Relaxed point defects in PbCaMg14Te16 (P-4m2)

Each is one defect in a periodic cell, named by the atoms that it adds and removes. Nearby atoms may have rearranged, and its site needn't be the most stable one. Unless it was free, the lattice is the bulk crystal's, which may come from another functional.

One interstitial H atom (Ca2HMg28Pb2Te32, charge +1), loosely relaxed in r2SCAN:
65
Lattice="9.2667 9.2667 0 -9.2667 9.2667 0 0 0 13.1104" pbc="T T T"
Mg -0.064 4.578 0.018
Mg -0.067 13.982 0.021
Pb -9.104 9.271 0.102
Te 6.824 9.278 1.629
Te -2.357 9.282 1.743
Te -2.235 4.636 1.767
Te 2.136 4.661 1.754
Te 2.539 9.291 1.821
Te -2.239 13.926 1.769
Te 2.134 13.926 1.753
Te -6.425 9.292 2.059
H -5.005 9.309 3.022
Mg 6.91 6.977 3.323
Mg 6.909 11.583 3.32
Mg -2.302 6.945 3.352
Mg 2.284 6.968 3.367
Mg -2.306 11.62 3.354
Mg 2.278 11.617 3.362
Mg 2.299 2.512 3.496
Mg 2.305 16.074 3.498
Te -0.061 2.314 4.94
Te 4.609 6.966 4.938
Te 4.605 11.608 4.932
Te -0.059 16.255 4.941
Te -4.603 6.931 4.998
Te -0.02 6.974 4.965
Te -4.607 11.643 4.998
Te -0.023 11.595 4.965
Mg -0.049 4.642 6.547
Mg -0.044 9.284 6.549
Mg 4.561 9.289 6.534
Mg 9.224 9.284 6.54
Mg -0.047 13.926 6.548
Mg 4.621 4.689 6.576
Mg -4.65 9.287 6.576
Mg 4.618 13.882 6.571
Te 2.283 4.61 8.13
Te -7.008 9.281 8.123
Te 2.246 9.281 8.147
Te 6.905 9.287 8.098
Te 2.283 13.949 8.133
Te -2.356 4.617 8.156
Te -2.332 9.288 8.165
Te -2.352 13.955 8.161
Mg 2.252 2.301 9.732
Mg -2.382 6.945 9.713
Mg 2.24 6.938 9.7
Mg 6.837 7.017 9.714
Mg -2.371 11.626 9.72
Mg 2.248 11.622 9.702
Mg 6.849 11.557 9.715
Mg 2.241 16.26 9.73
Te -0.073 6.664 11.273
Te -4.704 7.09 11.307
Te 4.541 7.096 11.298
Te -4.692 11.482 11.311
Te 4.551 11.476 11.296
Te -0.061 11.891 11.284
Te -0.118 16.198 11.347
Te -0.105 2.352 11.353
Mg -4.463 9.284 12.981
Pb 0.099 9.273 13.005
Mg 4.587 9.287 13.017
Ca 4.594 4.666 13.089
Ca 4.594 13.907 13.089

One interstitial H atom (Ca2HMg28Pb2Te32, charge -1), relaxed in r2SCAN:
65
Lattice="9.2667 9.2667 0 -9.2667 9.2667 0 0 0 13.1104" pbc="T T T"
Mg -0.007 4.617 0.02
Pb -9.192 9.266 0.001
Ca -4.551 13.574 0.203
Mg -4.516 9.869 0.319
H -4.211 11.564 1.355
Te -2.204 4.563 1.763
Te 2.134 4.622 1.807
Te -2.278 9.05 1.777
Te 6.803 9.283 1.794
Te 2.261 13.873 1.757
Te -2.027 14.071 1.771
Te 2.571 9.248 1.891
Te -6.743 9.265 1.928
Mg -2.826 11.592 2.814
Mg 2.245 2.331 3.436
Mg -2.264 6.819 3.412
Mg 2.322 6.912 3.394
Mg 6.995 7.007 3.41
Mg 2.221 11.588 3.419
Mg 6.902 11.569 3.392
Mg 2.347 16.161 3.381
Te -0.181 11.571 4.831
Te -0.082 2.304 5.031
Te -4.599 6.904 4.973
Te 0.025 6.939 5.006
Te 4.656 6.944 4.97
Te -4.668 11.595 4.955
Te 4.585 11.582 4.987
Te 0.04 16.224 4.986
Mg -4.612 9.265 6.528
Mg -0.006 9.335 6.483
Mg 0.003 13.823 6.486
Mg -4.61 13.893 6.534
Mg -0.038 4.642 6.613
Mg 9.238 9.239 6.588
Mg 4.604 9.259 6.581
Mg 4.628 13.88 6.579
Te 2.335 4.65 8.111
Te -6.959 9.254 8.105
Te -2.287 9.25 8.118
Te -2.311 13.925 8.106
Te 2.321 13.905 8.147
Te -2.372 4.65 8.21
Te 2.274 9.248 8.168
Te 6.923 9.227 8.189
Mg 2.279 2.32 9.658
Mg -2.325 11.597 9.651
Mg 2.31 11.585 9.732
Mg 2.35 6.914 9.781
Mg 6.877 6.904 9.799
Mg -6.859 6.977 9.763
Mg -2.433 6.998 9.806
Mg 6.885 11.562 9.75
Te -4.659 11.491 11.138
Te 0.016 16.048 11.245
Te -0.028 2.51 11.26
Te -0.035 6.709 11.269
Te -0.039 11.831 11.259
Te 4.593 11.411 11.372
Te 4.607 6.907 11.465
Te -4.662 7.299 11.456
Ca -4.603 4.721 13.024
Mg 4.644 9.181 13.108
Pb 0.142 9.256 13.054
Mg 0.081 13.953 13.096

One interstitial H atom (Ca2HMg28Pb2Te32, atomic moments summing to 0.6 μB), loosely relaxed in r2SCAN:
65
Lattice="9.2667 9.2667 0 -9.2667 9.2667 0 0 0 13.1104" pbc="T T T"
Mg 0.045 13.998 0.011
Pb 0.061 0.54 0.195
Mg 0.073 4.058 0.434
H 0.152 2.291 1.227
Te -2.383 9.282 1.704
Te 2.471 9.294 1.713
Te -2.247 4.659 1.842
Te 2.382 4.71 1.819
Te -6.639 9.208 1.774
Te 6.741 9.267 1.78
Te -2.133 13.902 1.771
Te 2.235 13.886 1.752
Mg 2.294 2.316 3.249
Mg -6.906 6.908 3.347
Mg -2.284 11.596 3.349
Mg 2.324 11.599 3.349
Mg -2.269 16.208 3.344
Mg -2.307 2.321 3.367
Mg -2.27 6.985 3.36
Mg 2.369 7.007 3.372
Te 0.033 2.293 4.92
Te -4.593 6.959 4.937
Te 0.045 6.985 4.937
Te 4.686 6.97 4.945
Te -4.619 11.562 4.909
Te 0.045 16.226 4.928
Te 0.021 11.562 4.953
Te 4.621 11.565 4.969
Mg -4.638 4.643 6.51
Mg 0.042 4.624 6.496
Mg -9.228 9.268 6.515
Mg -4.584 9.268 6.548
Mg -4.575 13.888 6.478
Mg 0.026 13.902 6.534
Mg 0.027 9.267 6.556
Mg 4.636 9.252 6.585
Te -2.311 4.642 8.05
Te 2.387 4.646 8.058
Te -6.93 9.238 8.112
Te 7.003 9.236 8.109
Te -2.295 13.904 8.124
Te 2.339 13.911 8.137
Te -2.253 9.231 8.17
Te 2.297 9.226 8.189
Mg -6.872 11.583 9.62
Mg 6.918 11.582 9.611
Mg -2.226 6.881 9.747
Mg -2.288 11.582 9.701
Mg 2.329 11.586 9.712
Mg 2.292 6.878 9.767
Mg -2.223 16.213 9.758
Mg 2.289 16.22 9.77
Te 0.015 2.699 11.063
Te -4.585 7.063 11.263
Te 4.66 7.079 11.267
Te -4.611 11.443 11.279
Te 4.662 11.451 11.274
Te 0.015 11.811 11.325
Te 0.024 6.45 11.425
Te 0.028 16.184 11.41
Pb 0.042 9.155 12.948
Mg -4.563 9.236 13.002
Mg 4.653 9.253 13.009
Ca -4.537 13.906 13.046
Ca -4.593 4.634 13.061
